Relaxed structures: bilayer Mg2Tl2Se5

The layers stand free in vacuum.

One layer alone (2 Mg, 5 Se and 2 Tl atoms), relaxed in r2SCAN+rVV10:
9
Lattice="4.0622 0 0 -2.0311 3.5179 0 0 0 45.36" pbc="T T F"
Se 2.031 1.173 24.187
Tl 0 2.345 25.51
Se 0 2.345 28.076
Mg 2.031 1.173 29.356
Se 0 0 30.934
Mg 0 2.345 32.511
Se 2.031 1.173 33.791
Tl 2.031 1.173 36.358
Se 0 2.345 37.682
